Relaxed point defects in AlSnAgS4 (P4122)

Each is one defect in a periodic cell, named by the atoms that it adds and removes. Nearby atoms may have rearranged, and its site needn't be the most stable one. Unless it was free, the lattice is the bulk crystal's, which may come from another functional.

One S vacancy (Ag8Al8S31Sn8, charge +2), loosely relaxed in r2SCAN:
55
Lattice="-7.4233 -7.4233 0 7.4233 -7.4233 0 0 -7.4233 10.4974" pbc="T T T"
Al 0.016 -13.086 0.011
S -1.756 -11.355 0.042
Sn -3.683 -5.673 0.023
S -1.666 -3.974 0.132
S 5.67 -7.327 0.167
S -1.635 -7.26 0.308
Ag -5.644 -9.349 1.241
Ag 1.775 -9.289 1.252
S -3.47 -13.078 2.509
S -0.062 -13.084 2.455
Al -1.761 -14.801 2.602
Sn -1.734 -11.172 2.606
Sn 5.458 -10.903 2.635
S -3.34 -5.653 2.627
S -3.594 -9.308 2.661
S 3.824 -9.095 2.667
Al -1.983 -7.681 2.664
S -0.137 -16.621 2.793
S -0.137 -9.158 2.812
Ag 1.962 -12.948 3.923
Ag 2.34 -5.537 4.256
S -1.783 -14.943 5.043
S -1.784 -7.529 5.046
S -1.784 -10.91 5.176
S 5.633 -10.896 5.174
Al -0.023 -16.589 5.254
S -5.692 -10.902 5.321
S 1.783 -10.875 5.271
Sn -3.733 -9.212 5.275
Al -0.029 -9.196 5.26
Sn 3.692 -9.134 5.308
S 1.779 -14.965 5.384
S 1.729 -7.522 5.465
Ag -2.001 -12.964 6.513
Ag 5.571 -12.956 6.554
S 0.091 -16.599 7.686
S 0.098 -9.203 7.7
S 3.49 -16.633 7.835
Al 1.782 -14.866 7.812
Sn 1.772 -11.114 7.831
Sn 1.726 -18.55 7.905
S 0.098 -13.08 7.87
S 3.479 -13.066 7.874
S 3.496 -9.183 7.866
Al 1.749 -7.422 7.909
S -3.946 -13.07 7.966
S -7.326 -13.081 8.075
Ag -1.851 -16.659 9.238
Ag -1.873 -9.358 9.207
Al 0.044 -13.102 10.147
S -5.626 -14.74 10.343
S 1.768 -14.732 10.261
Sn 3.744 -13.1 10.419
S 1.742 -11.429 10.43
S 1.799 -18.804 10.476

One S vacancy (Ag8Al8S31Sn8, charge -2), loosely relaxed in r2SCAN:
55
Lattice="-7.4233 -7.4233 0 7.4233 -7.4233 0 0 -7.4233 10.4974" pbc="T T T"
S -1.861 -11.41 0.047
Sn -3.715 -5.646 0
Sn 3.654 -5.848 0.13
S 5.723 -7.387 0.208
S -1.702 -7.364 0.268
Ag -5.698 -9.46 0.836
S 1.504 -4.514 0.876
Ag 2.008 -9.411 1.536
S -0.003 -13.048 2.404
S -3.557 -5.828 2.497
Al -1.613 -14.897 2.647
Sn -1.736 -11.225 2.611
S -3.652 -9.43 2.595
Al -2.141 -7.685 2.563
S -3.36 -13.236 2.685
S 4.149 -9.31 2.698
S -0.17 -9.17 2.753
S 0.097 -16.459 2.886
Sn -1.36 -3.843 2.879
Ag 1.547 -5.341 3.463
Ag 1.925 -12.844 4.011
S -1.845 -7.46 4.91
S -1.677 -14.855 5.055
S -1.755 -10.861 5.176
Sn -3.749 -9.21 5.227
Al 0.028 -9.073 5.171
Sn 3.754 -9.051 5.208
S 1.729 -7.364 5.179
Al 0.025 -16.526 5.302
S -5.704 -10.893 5.254
S 1.802 -10.773 5.367
S 1.835 -14.895 5.472
S 5.649 -10.746 5.464
Ag 5.43 -13.009 6.557
Ag -1.894 -12.884 6.602
S -0.007 -8.852 7.511
S -3.891 -16.225 7.708
Al 1.716 -7.262 7.709
S 3.549 -16.611 7.788
S 0.149 -16.523 7.752
Sn 1.743 -18.479 7.887
Al 1.859 -14.817 7.898
S -3.982 -12.971 7.874
S 0.066 -20.395 8.019
S 0.152 -13.165 7.982
Sn 1.741 -10.829 8.047
S 3.495 -13.116 8.104
Ag -1.928 -16.766 9.151
Ag -1.786 -9.419 9.186
S -5.659 -14.763 10.186
Al -0.035 -13.213 10.229
S 1.786 -14.96 10.294
Al -0.015 -20.526 10.464
S 1.742 -18.81 10.48
S -1.727 -11.502 10.478

One S vacancy (Ag8Al8S31Sn8, charge +1, atomic moments summing to 0.7 μB), relaxed in r2SCAN:
55
Lattice="-7.4233 -7.4233 0 7.4233 -7.4233 0 0 -7.4233 10.4974" pbc="T T T"
Al 0.006 -13.088 0.003
S -1.776 -11.362 0.035
Sn -3.687 -5.669 0.032
S 5.663 -7.328 0.169
S -1.644 -7.284 0.285
Ag -5.647 -9.344 1.224
Ag 1.865 -9.281 1.323
S -0.087 -13.067 2.446
S -3.479 -13.102 2.517
Al -1.759 -14.835 2.614
Sn -1.741 -11.172 2.604
Al -2.031 -7.671 2.634
S -3.435 -5.758 2.58
S -3.598 -9.347 2.657
S 3.972 -9.228 2.67
Sn -1.675 -3.647 2.7
S -0.146 -9.146 2.794
S -0.056 -16.485 2.859
Ag 1.918 -12.962 3.927
Ag 2.306 -5.511 4.247
S -1.797 -7.522 5.025
S -1.801 -14.902 5.059
S -1.78 -10.895 5.181
Al -0.025 -9.184 5.233
Al -0.037 -16.539 5.28
S -5.707 -10.883 5.329
S 1.779 -10.877 5.261
S 5.643 -10.822 5.317
Sn -3.738 -9.208 5.278
Sn 3.712 -9.151 5.269
S 1.794 -14.945 5.426
S 1.737 -7.524 5.441
Ag -2.017 -12.931 6.537
Ag 5.553 -12.966 6.556
S 0.107 -16.572 7.717
S 0.092 -9.187 7.674
S 3.489 -16.625 7.84
Al 1.797 -14.858 7.839
S 0.115 -13.086 7.841
Sn 1.768 -11.101 7.82
Sn 1.721 -18.544 7.911
S 3.479 -13.059 7.892
S 3.474 -9.17 7.856
Al 1.744 -7.415 7.896
S -3.972 -13.068 7.957
S -7.335 -13.075 8.068
Ag -1.874 -16.679 9.212
Ag -1.866 -9.345 9.185
Al -0.011 -13.087 10.117
S -5.643 -14.741 10.322
S 1.75 -14.726 10.286
Sn 3.724 -13.108 10.44
S 1.713 -11.426 10.42
S 1.779 -18.789 10.478
S -1.704 -11.44 10.495

One Ag vacancy (Ag7Al8S32Sn8, charge -1), relaxed in r2SCAN:
55
Lattice="-7.4233 -7.4233 0 7.4233 -7.4233 0 0 -7.4233 10.4974" pbc="T T T"
Al 0.004 -13.09 0.075
S -1.766 -11.374 0.061
Sn -3.725 -5.679 0.075
S -1.779 -3.952 0.056
S -1.769 -7.324 0.176
S 5.659 -7.327 0.182
Ag -5.531 -9.338 1.329
Ag 1.887 -9.288 1.325
S -0.099 -5.657 2.43
S -0.022 -13.088 2.5
Al -1.71 -14.817 2.631
S -3.466 -13.077 2.566
Sn -1.683 -11.179 2.646
Al -1.793 -7.395 2.626
S -3.541 -5.661 2.63
Sn -1.79 -3.749 2.641
S -3.456 -9.223 2.664
S 3.956 -9.185 2.666
S -0.111 -16.639 2.797
S -0.107 -9.177 2.802
Ag 1.891 -5.534 3.923
S -1.789 -14.96 5.073
S -1.747 -7.535 5.071
Al 0.031 -16.567 5.239
S 1.765 -10.967 5.23
S -1.793 -10.886 5.205
S 5.666 -10.896 5.207
Al 0.035 -9.22 5.244
Sn 3.674 -9.218 5.227
Sn -3.752 -9.118 5.222
S -5.653 -10.9 5.3
S 1.757 -14.879 5.364
S 1.77 -7.52 5.433
Ag -1.912 -12.96 6.558
Ag 5.559 -12.965 6.568
S 0.098 -16.617 7.688
S 0.1 -9.194 7.693
S 3.471 -16.619 7.806
Al 1.755 -14.847 7.795
Sn 1.743 -11.147 7.788
S 3.469 -9.204 7.809
Sn 1.747 -18.565 7.88
S 3.481 -13.077 7.909
Al 1.758 -7.422 7.884
S -3.947 -13.079 7.962
S 0.093 -13.083 8.036
S -7.322 -13.084 8.086
Ag -1.899 -16.741 9.173
Ag -1.899 -9.318 9.175
S -5.659 -14.757 10.333
S 1.767 -14.748 10.285
S 1.77 -11.37 10.405
S 1.768 -18.783 10.456
Al 0.004 -13.088 10.481
Sn 3.711 -13.098 10.485

One Al vacancy (Ag8Al7S32Sn8, charge -3), relaxed in r2SCAN:
55
Lattice="-7.4233 -7.4233 0 7.4233 -7.4233 0 0 -7.4233 10.4974" pbc="T T T"
Sn 3.809 -5.699 0.016
S -1.756 -3.976 0.038
S -1.912 -11.286 0.068
S 5.528 -7.422 0.245
S -1.754 -7.295 0.19
Ag -5.488 -9.33 1.288
Ag 1.942 -9.259 1.293
S -0.106 -5.655 2.451
Al -1.754 -14.795 2.59
S -3.518 -13.065 2.606
S -0.158 -13.089 2.587
Sn -1.702 -11.194 2.553
Al -1.762 -7.433 2.612
S -3.475 -5.645 2.575
Sn -1.75 -3.699 2.59
S -3.466 -9.192 2.696
S 3.941 -9.198 2.714
S -0.093 -16.609 2.793
S -0.087 -9.191 2.795
Ag 1.872 -12.958 3.938
Ag 1.854 -5.528 3.969
S -1.776 -14.975 5.076
S -1.763 -7.523 5.054
Al 0.001 -16.612 5.242
S -1.772 -10.878 5.188
S 5.665 -10.917 5.172
Sn -3.711 -9.184 5.244
Al -0.001 -9.188 5.242
Sn 3.713 -9.195 5.244
S -5.651 -10.877 5.3
S 1.759 -10.916 5.316
S 1.763 -14.947 5.433
S 1.776 -7.552 5.414
Ag -1.856 -12.951 6.523
Ag 5.55 -12.959 6.553
S 0.087 -16.613 7.69
S 0.094 -9.186 7.693
S 3.467 -16.615 7.791
S 3.484 -9.199 7.775
Sn 1.702 -18.615 7.936
Al 1.762 -14.856 7.874
S -7.265 -13.088 7.901
S -3.907 -13.065 7.882
S 3.475 -13.068 7.914
Sn 1.75 -11.123 7.898
Al 1.753 -7.372 7.899
S 0.107 -13.079 8.035
Ag -1.939 -16.685 9.196
Ag -1.93 -9.33 9.191
S -5.531 -14.842 10.245
S 1.751 -14.718 10.297
S 1.912 -18.706 10.419
S 1.757 -11.402 10.449
Sn -3.81 -13.118 10.474
Al -0.001 -13.088 10.492

One Sn vacancy (Ag8Al8S32Sn7, charge -4), relaxed in r2SCAN:
55
Lattice="-7.4233 -7.4233 0 7.4233 -7.4233 0 0 -7.4233 10.4974" pbc="T T T"
S -1.792 -11.397 0.035
Al -0.104 -5.688 0.023
S -1.65 -3.912 0.058
S -1.651 -7.369 0.231
S 5.64 -7.3 0.19
Ag -5.609 -9.283 1.27
Ag 1.819 -9.305 1.28
S -0.088 -13.076 2.463
Al -1.787 -7.355 2.528
S -0.049 -5.651 2.477
Sn -1.817 -3.784 2.503
Al -1.748 -14.852 2.623
S -3.454 -13.066 2.601
Sn -1.729 -11.123 2.597
S -3.413 -5.652 2.595
S -3.498 -9.209 2.658
S 3.917 -9.166 2.675
S -0.129 -16.62 2.832
S -0.101 -9.195 2.846
Ag 1.989 -12.953 3.918
Ag 1.922 -5.527 3.983
S -1.762 -14.941 5.072
S -1.761 -7.551 5.065
Al 0.001 -16.619 5.247
S -1.774 -10.917 5.19
S 5.652 -10.876 5.179
Sn -3.714 -9.178 5.237
Al -0.001 -9.2 5.246
S -5.651 -10.876 5.312
S 1.771 -10.916 5.305
Sn 3.713 -9.179 5.25
S 1.763 -14.939 5.419
S 1.76 -7.551 5.425
Ag 5.503 -12.951 6.505
Ag -1.979 -12.958 6.58
S 0.102 -9.193 7.648
S 0.128 -16.618 7.663
S 3.506 -16.593 7.814
S 3.498 -9.206 7.83
Al 1.75 -14.852 7.868
S -4.013 -13.074 7.889
S 3.456 -13.066 7.89
Sn 1.732 -11.122 7.897
Sn 1.812 -18.63 7.988
Al -5.64 -14.775 7.964
S -7.376 -13.074 8.016
S 0.09 -13.077 8.031
Ag -1.82 -16.706 9.218
Ag -1.823 -9.303 9.209
S -5.768 -14.79 10.262
S 1.785 -14.726 10.301
S 1.655 -18.76 10.432
Al 0.107 -20.534 10.473
Sn 3.712 -13.102 10.493
S 1.795 -11.395 10.457

One Sn vacancy (Ag8Al8S32Sn7, charge -3, atomic moments summing to 0.7 μB), relaxed in r2SCAN:
55
Lattice="-7.4233 -7.4233 0 7.4233 -7.4233 0 0 -7.4233 10.4974" pbc="T T T"
S -1.8 -11.361 0.04
Al -0.068 -5.651 0.024
S -1.667 -3.933 0.042
S -1.654 -7.338 0.247
S 5.644 -7.291 0.182
Ag 1.82 -9.307 1.267
Ag -5.574 -9.239 1.273
S -0.095 -13.077 2.458
S -0.041 -5.649 2.475
Sn -1.81 -3.788 2.494
Al -1.749 -14.855 2.621
S -3.463 -13.074 2.593
Sn -1.74 -11.135 2.614
Al -1.763 -7.366 2.581
S -3.405 -5.692 2.571
S -3.493 -9.216 2.679
S 3.922 -9.18 2.659
S -0.121 -16.614 2.816
S -0.103 -9.206 2.841
Ag 1.991 -12.973 3.889
Ag 1.921 -5.518 3.986
S -1.764 -14.942 5.07
S -1.759 -7.556 5.082
Al -0.001 -16.619 5.246
S -1.776 -10.927 5.203
S 5.652 -10.884 5.156
Al 0 -9.207 5.246
Sn 3.715 -9.184 5.232
S -5.653 -10.883 5.332
S 1.777 -10.927 5.285
Sn -3.715 -9.185 5.26
S 1.764 -14.943 5.422
S 1.758 -7.556 5.413
Ag 5.502 -12.94 6.505
Ag -1.988 -12.971 6.603
S 0.119 -16.612 7.677
S 0.103 -9.204 7.651
S 3.502 -16.602 7.833
S 3.494 -9.216 7.813
Al 1.75 -14.855 7.872
S -4.02 -13.113 7.916
S 3.463 -13.073 7.899
Sn 1.74 -11.134 7.876
Al 1.763 -7.366 7.914
Sn 1.809 -18.632 7.995
S -7.381 -13.071 8.016
S 0.095 -13.077 8.033
Ag -1.85 -16.657 9.221
Ag -1.82 -9.305 9.224
S -5.77 -14.765 10.248
S 1.781 -14.715 10.311
S 1.669 -18.779 10.446
S 1.805 -11.363 10.448
Al 0.071 -20.498 10.468
Sn 3.713 -13.08 10.495

One interstitial S atom (Ag8Al8S33Sn8, charge -2), loosely relaxed in r2SCAN:
57
Lattice="-7.4233 -7.4233 0 7.4233 -7.4233 0 0 -7.4233 10.4974" pbc="T T T"
Al 0.006 -13.063 0.116
S 1.808 -11.478 0.081
S -1.773 -11.325 0.103
Sn 3.682 -5.63 0.117
S 1.713 -4.041 0.07
S -1.751 -7.471 0.213
S 5.642 -7.211 0.334
S -1.863 -2.754 0.402
Ag -5.577 -9.415 1.447
Ag 1.913 -9.413 1.438
S -0.171 -5.599 2.36
S -3.412 -5.593 2.489
S -0.107 -13.02 2.561
Al -1.767 -7.4 2.612
S -3.482 -12.997 2.69
Sn -1.745 -11.077 2.666
Sn 5.693 -10.996 2.738
S -3.476 -9.163 2.698
Al -1.768 -14.757 2.798
S -0.105 -9.151 2.832
S 3.899 -9.032 2.862
S -0.069 -16.46 2.969
Ag 1.999 -12.936 3.882
Ag 1.779 -5.512 3.883
S -1.773 -7.503 5.036
S -1.759 -14.891 5.187
S -1.761 -10.88 5.233
S -5.651 -10.827 5.193
S 1.801 -10.83 5.192
Al 0.065 -16.519 5.331
S 5.66 -10.835 5.263
Sn -3.723 -9.176 5.277
Al 0.018 -9.177 5.277
Sn 3.661 -9.073 5.348
S 1.681 -7.464 5.449
S 1.855 -14.884 5.461
Ag 5.568 -12.931 6.496
Ag -1.875 -12.883 6.656
S 0.154 -16.568 7.715
S 0.046 -9.23 7.701
S 3.575 -16.638 7.838
Sn 1.765 -18.642 7.876
Al 1.888 -14.937 7.905
S -4.016 -13.337 7.877
Sn 1.768 -11.232 7.86
S 3.456 -9.137 7.862
Al 1.655 -7.5 7.893
S 0.197 -13.33 8.009
S 3.588 -13.195 8.025
S -7.397 -13.181 8.158
Ag -1.881 -7.816 8.372
Ag -1.86 -16.79 9.101
S -1.764 -11.817 9.8
S -5.736 -14.848 10.39
S 1.844 -14.843 10.392
Sn -3.771 -13.282 10.428
Al 0.062 -13.274 10.438

One interstitial Al atom (Ag8Al9S32Sn8, charge +3), loosely relaxed in r2SCAN:
57
Lattice="-7.4233 -7.4233 0 7.4233 -7.4233 0 0 -7.4233 10.4974" pbc="T T T"
Al 3.719 -8.798 0.007
Al -0.078 -5.579 0.017
S -1.701 -11.331 0.054
S 5.542 -7.354 0.123
S -1.816 -3.947 0.059
S -1.721 -7.324 0.182
Ag -5.574 -9.285 1.334
Ag 1.623 -9.457 1.379
S -0.103 -13.111 2.391
S 3.954 -9.204 2.41
S -0.083 -5.652 2.438
S -3.482 -13.073 2.531
Al -1.752 -14.841 2.611
S -3.476 -9.2 2.612
Al -1.783 -7.391 2.628
S -3.485 -5.651 2.553
Sn -1.733 -3.74 2.641
Sn -1.755 -11.16 2.658
S -0.127 -16.617 2.8
S -0.171 -9.179 2.859
Ag 1.879 -12.983 3.918
Ag 1.911 -5.506 3.923
S -1.818 -14.947 5.024
Sn -3.691 -9.152 5.116
S -1.775 -7.505 5.084
Al 0 -16.589 5.24
S -1.787 -10.893 5.231
S 5.604 -10.873 5.175
Al 0 -9.17 5.247
S -5.606 -10.875 5.308
S 1.792 -10.89 5.258
Sn 3.694 -9.15 5.391
S 1.777 -7.506 5.407
S 1.816 -14.948 5.46
Ag -1.874 -12.986 6.573
Ag 5.517 -12.925 6.565
S 0.167 -9.182 7.634
S 0.129 -16.618 7.681
Sn 1.735 -18.588 7.841
Sn 1.751 -11.161 7.832
Al 1.757 -14.843 7.871
S -3.937 -13.078 7.933
S 3.477 -9.202 7.886
Al 1.781 -7.393 7.863
S 3.485 -13.067 7.956
S 3.471 -16.628 8.057
S -7.337 -13.076 8.05
S 0.107 -13.115 8.099
Ag -1.643 -9.455 9.103
Ag -1.841 -16.709 9.154
S -5.697 -14.745 10.307
S 1.825 -18.792 10.423
S 1.896 -14.785 10.357
S 1.707 -11.334 10.436
Al 0.083 -20.424 10.472
Sn -3.708 -13.186 10.492
Sn 3.717 -12.85 10.492

One interstitial Sn atom (Ag8Al8S32Sn9, charge +4), loosely relaxed in r2SCAN:
57
Lattice="-7.4233 -7.4233 0 7.4233 -7.4233 0 0 -7.4233 10.4974" pbc="T T T"
S -1.71 -11.287 0.048
Al -0.082 -5.554 0.02
Sn 3.361 -9.19 0.133
S -1.773 -3.875 0.051
S -1.735 -7.279 0.171
S 5.627 -7.266 0.174
Ag -5.564 -9.232 1.309
S -0.073 -13.022 2.429
S -0.068 -5.612 2.432
S -3.454 -13.022 2.531
Ag 1.845 -10.7 2.521
S 3.937 -9.158 2.53
S -3.467 -5.565 2.544
Sn -1.743 -11.058 2.632
S -3.459 -9.126 2.588
Al -1.745 -7.353 2.613
Al -1.724 -14.749 2.652
Sn -1.673 -3.688 2.668
S -0.117 -16.546 2.794
S -0.069 -9.134 2.776
Ag 1.941 -5.554 3.91
Ag 1.939 -13 4.002
S -1.771 -7.452 5.04
S -1.823 -14.905 5.054
Sn -3.688 -9.123 5.102
Al -0.02 -16.56 5.226
S -5.642 -10.853 5.199
S -1.781 -10.854 5.193
S 5.594 -10.826 5.199
Al -0.037 -9.118 5.202
S 1.771 -10.841 5.321
S 1.786 -14.933 5.435
Sn 3.69 -9.096 5.494
S 1.75 -7.476 5.461
Ag -1.879 -12.921 6.574
Ag 5.527 -12.899 6.558
Sn 1.726 -18.552 7.693
S 0.136 -16.58 7.658
S 0.087 -9.14 7.677
S 3.483 -16.594 7.793
Al 1.77 -14.792 7.834
S -3.951 -13.017 7.922
S 3.48 -13.021 7.938
Sn 1.715 -11.119 7.911
Al 1.732 -7.343 7.907
S 3.437 -9.149 7.965
S 0.077 -20.417 8.082
S 0.095 -13.086 8.102
Ag -1.807 -16.674 9.146
Ag -1.81 -9.243 9.132
S 1.842 -14.773 10.312
S -5.698 -14.631 10.345
S 1.924 -18.598 10.434
Al -0.076 -20.492 10.487
Sn -3.678 -13.122 10.469
Sn 3.734 -12.89 10.48
S 1.724 -11.332 10.474

One interstitial Sn atom (Ag8Al8S32Sn9, charge +2), relaxed in r2SCAN:
57
Lattice="-7.4233 -7.4233 0 7.4233 -7.4233 0 0 -7.4233 10.4974" pbc="T T T"
Al -0.064 -13.101 0.017
S -1.805 -11.353 0.037
Sn -3.786 -5.682 0.006
S -1.819 -3.932 0.042
Ag 3.263 -9.385 0.183
S -1.811 -7.304 0.19
S 5.573 -7.317 0.177
Ag -5.603 -9.337 1.314
Sn 1.792 -7.728 2.41
S -0.124 -5.669 2.442
S -0.172 -13.111 2.455
Al -1.786 -14.869 2.626
S -3.573 -13.074 2.553
Sn -1.85 -11.201 2.623
Al -1.868 -7.448 2.619
S -3.519 -5.663 2.581
S 3.912 -9.255 2.659
S -3.532 -9.208 2.656
Sn -1.769 -3.744 2.651
S -0.154 -16.621 2.808
S -0.175 -9.262 2.77
Ag 1.835 -12.898 3.911
Ag 1.839 -5.357 4.106
S -1.857 -14.944 5.061
S -1.802 -7.514 5.051
S -1.828 -10.9 5.198
S 5.605 -10.906 5.218
Sn -3.751 -9.141 5.223
Al -0.07 -16.571 5.256
S 1.721 -10.874 5.297
Al -0.086 -9.197 5.264
S 1.711 -14.913 5.379
S -5.713 -10.807 5.362
Sn 3.69 -9.203 5.378
S 1.714 -7.525 5.415
Ag -1.967 -12.966 6.569
Ag 5.504 -12.965 6.582
S 0.042 -16.587 7.695
S 0.064 -9.169 7.674
S 3.426 -16.592 7.811
Al 1.692 -14.839 7.753
Sn 1.669 -18.552 7.913
S -4.014 -13.065 7.937
S 3.409 -13.069 7.876
Sn 1.669 -11.137 7.862
S 3.407 -9.187 7.881
Al 1.708 -7.4 7.937
S 0.04 -13.098 8.033
S 0.041 -20.501 8.079
Ag -1.873 -9.303 9.119
Ag -1.928 -16.696 9.179
S 1.73 -14.748 10.288
S -5.724 -14.747 10.352
Al -0.103 -13.047 10.434
Sn 3.699 -13.011 10.4
S 1.706 -11.38 10.432
S 1.713 -18.766 10.492

One interstitial Sn atom (Ag8Al8S32Sn9, charge +3, atomic moments summing to 0.8 μB), loosely relaxed in r2SCAN:
57
Lattice="-7.4233 -7.4233 0 7.4233 -7.4233 0 0 -7.4233 10.4974" pbc="T T T"
Al -0.068 -13.099 0.007
S -1.796 -11.339 0.039
S -1.831 -3.917 0.044
Ag 3.285 -9.397 0.163
S -1.821 -7.288 0.194
S 5.557 -7.308 0.181
Ag -5.599 -9.335 1.342
Sn 1.783 -7.721 2.404
S -0.151 -5.659 2.44
S -0.164 -13.095 2.453
Al -1.792 -14.843 2.635
S -3.558 -13.064 2.551
Sn -1.829 -11.197 2.61
S -3.504 -9.217 2.643
Al -1.881 -7.418 2.628
S -3.537 -5.637 2.576
Sn -1.802 -3.745 2.64
S 3.856 -9.164 2.683
S -0.143 -9.192 2.79
S 7.229 -9.211 2.782
Ag 1.831 -12.886 3.924
Ag 1.833 -5.444 4.054
S -1.845 -14.949 5.071
S -1.811 -7.514 5.058
Al -0.074 -16.597 5.231
S -1.8 -10.906 5.175
S 5.591 -10.917 5.197
Sn -3.74 -9.168 5.213
S 1.714 -14.948 5.326
S -5.708 -10.864 5.324
S 1.734 -10.87 5.309
Al -0.078 -9.185 5.284
Sn 3.701 -9.199 5.419
S 1.721 -7.534 5.44
Ag -1.94 -12.958 6.573
Ag 5.487 -12.967 6.585
S 0.049 -16.611 7.67
Al 1.691 -14.866 7.681
S 0.071 -9.179 7.682
S 3.417 -16.605 7.798
Sn 1.671 -18.577 7.9
S -4.006 -13.072 7.927
S 3.398 -13.105 7.891
Sn 1.677 -11.149 7.869
S 3.412 -9.194 7.91
Al 1.707 -7.405 7.963
S 0.033 -20.509 8.078
S 0.056 -13.129 8.051
Ag -1.866 -9.276 9.113
Ag -1.895 -16.676 9.189
S -5.73 -14.743 10.368
S 1.727 -14.739 10.397
Al -0.112 -13.034 10.442
Sn 3.7 -12.993 10.405
S 1.703 -11.373 10.44
S 1.718 -18.753 10.484
Sn -3.798 -13.097 10.489

One interstitial Sn atom (Ag8Al8S32Sn9, charge +1, atomic moments summing to 0.7 μB), relaxed in r2SCAN:
57
Lattice="-7.4233 -7.4233 0 7.4233 -7.4233 0 0 -7.4233 10.4974" pbc="T T T"
Al -0.068 -13.107 0.008
S -1.804 -11.37 0.003
Sn -3.779 -5.688 0.011
Ag 3.264 -9.391 0.186
S -1.813 -7.321 0.179
S 5.58 -7.321 0.168
Ag -5.599 -9.326 1.298
S -0.168 -13.123 2.437
Sn 1.798 -7.72 2.445
S -0.119 -5.705 2.429
Al -1.776 -14.869 2.629
Sn -1.855 -11.196 2.625
S 3.939 -9.237 2.642
Al -1.873 -7.454 2.611
S -3.524 -5.694 2.571
S 3.849 -5.673 2.555
S -3.549 -9.186 2.662
Sn -1.752 -3.734 2.662
S -0.123 -16.578 2.816
S -0.188 -9.247 2.76
Ag 1.831 -12.905 3.897
Ag 1.806 -5.346 4.109
S -1.796 -7.504 5.049
S -1.821 -14.921 5.057
S -1.853 -10.888 5.233
S 5.63 -10.895 5.242
Sn -3.744 -9.133 5.224
Al -0.065 -16.554 5.252
S 1.675 -10.89 5.304
Al -0.1 -9.204 5.255
S 1.728 -14.903 5.397
S -5.713 -10.796 5.363
Sn 3.701 -9.204 5.38
S 1.692 -7.52 5.413
Ag -1.958 -12.962 6.589
Ag 5.502 -12.965 6.59
S 0.047 -16.577 7.698
S 0.056 -9.161 7.673
S 3.421 -16.585 7.825
Al 1.702 -14.835 7.767
Sn 1.666 -18.55 7.912
S -4.017 -13.067 7.933
S 3.408 -13.069 7.881
Sn 1.659 -11.133 7.858
S 3.382 -9.178 7.907
Al 1.706 -7.402 7.925
S 0.046 -13.108 8.045
S 0.045 -20.504 8.068
Ag -1.87 -9.311 9.12
Ag -1.929 -16.707 9.163
S 1.736 -14.756 10.302
S -5.728 -14.746 10.333
Al -0.104 -13.063 10.442
Sn 3.698 -13.02 10.412
S 1.7 -11.381 10.433
S 1.711 -18.772 10.492
S -1.815 -11.387 10.495

S in place of one Ag atom (Ag7Al8S33Sn8, charge +3), loosely relaxed in r2SCAN:
56
Lattice="-7.4233 -7.4233 0 7.4233 -7.4233 0 0 -7.4233 10.4974" pbc="T T T"
Al 0.015 -5.639 0.044
Sn 3.766 -5.637 0.033
S -1.771 -3.916 0.039
S 1.806 -3.937 0.016
S -1.638 -11.373 0.104
S -1.723 -7.338 0.16
S 5.766 -7.258 0.246
Ag 1.824 -9.406 1.297
Ag -5.594 -9.253 1.304
S -3.476 -5.688 2.501
S -0.106 -5.653 2.477
S 0.021 -13.285 2.648
S -3.364 -13.063 2.615
Sn -1.809 -11.013 2.639
Al -1.746 -7.427 2.589
Sn -1.792 -3.739 2.609
S -3.514 -9.166 2.658
S 3.886 -9.248 2.672
Al 5.584 -7.585 2.676
S 7.28 -9.254 2.793
S -0.089 -9.207 2.826
S 1.57 -13.296 3.942
Ag 1.936 -5.492 3.901
S -1.771 -7.529 5.043
S -1.815 -14.998 5.081
Al -0.145 -16.707 5.201
S 1.588 -14.875 5.221
S 5.597 -10.964 5.196
S -1.727 -10.949 5.213
S -5.628 -10.814 5.246
Sn -3.584 -9.251 5.231
Al 0.019 -9.164 5.279
Sn 3.677 -9.213 5.263
S 1.726 -10.897 5.378
S 1.784 -7.517 5.385
Ag -1.831 -13.027 6.59
Ag 5.455 -13.028 6.574
S 0.159 -16.524 7.617
S 0.103 -9.148 7.717
Sn 1.787 -18.504 7.823
S 3.474 -16.488 7.764
S 3.504 -9.189 7.834
Al 1.792 -7.405 7.813
S -7.294 -13.043 7.899
S -3.931 -13.042 7.864
S 3.464 -13.054 7.973
Sn 1.748 -11.087 7.96
Al 1.761 -14.773 8.125
S 0.122 -13.056 8.105
Ag -1.815 -16.759 9.146
Ag -1.9 -9.232 9.193
Al 0.077 -20.506 10.215
S -5.627 -14.728 10.27
S 1.792 -18.815 10.387
Sn -3.654 -13.11 10.418
S 1.811 -14.728 10.454

S in place of one Ag atom (Ag7Al8S33Sn8, charge +2, atomic moments summing to 0.7 μB), loosely relaxed in r2SCAN:
56
Lattice="-7.4233 -7.4233 0 7.4233 -7.4233 0 0 -7.4233 10.4974" pbc="T T T"
Al 0.024 -5.631 0.028
Sn 3.762 -5.641 0.026
S -1.755 -3.912 0.023
S -1.631 -11.394 0.12
S -1.711 -7.33 0.15
S 5.738 -7.28 0.227
Ag 1.832 -9.384 1.298
Ag -5.588 -9.267 1.315
S -3.453 -5.67 2.507
S -0.078 -5.643 2.454
S -0.036 -13.276 2.608
S -3.392 -13.07 2.607
S -3.492 -9.179 2.641
Al -1.733 -7.404 2.58
Sn -1.785 -3.749 2.597
Sn -1.781 -11.049 2.666
S 3.894 -9.243 2.67
Al 5.578 -7.571 2.661
S 7.277 -9.253 2.793
S -0.087 -9.197 2.828
Ag 1.936 -5.488 3.915
S 1.479 -13.342 3.985
S -1.769 -7.516 5.038
S -1.809 -14.996 5.076
Al -0.141 -16.718 5.21
S 5.598 -10.961 5.193
S -1.736 -10.925 5.225
Sn -3.617 -9.222 5.2
S 1.593 -14.947 5.254
S -5.636 -10.838 5.262
Sn 3.678 -9.197 5.264
Al 0.032 -9.145 5.282
S 1.755 -10.852 5.351
S 1.79 -7.488 5.408
Ag -1.839 -13.017 6.571
Ag 5.478 -13.02 6.582
S 0.138 -16.55 7.642
S 3.461 -16.49 7.749
S 0.107 -9.138 7.717
Sn 1.783 -18.513 7.839
S 3.515 -9.18 7.84
Al 1.801 -7.403 7.835
S -7.295 -13.05 7.939
S -3.924 -13.037 7.883
Sn 1.755 -11.076 7.919
S 3.462 -13.055 7.956
Al 1.744 -14.779 8.085
S 0.12 -13.048 8.086
Ag -1.821 -16.782 9.184
Ag -1.918 -9.24 9.164
Al 0.083 -20.529 10.271
S -5.614 -14.736 10.279
S 1.798 -18.813 10.404
S 1.807 -14.727 10.424
Sn -3.644 -13.101 10.444
S 1.814 -11.354 10.484
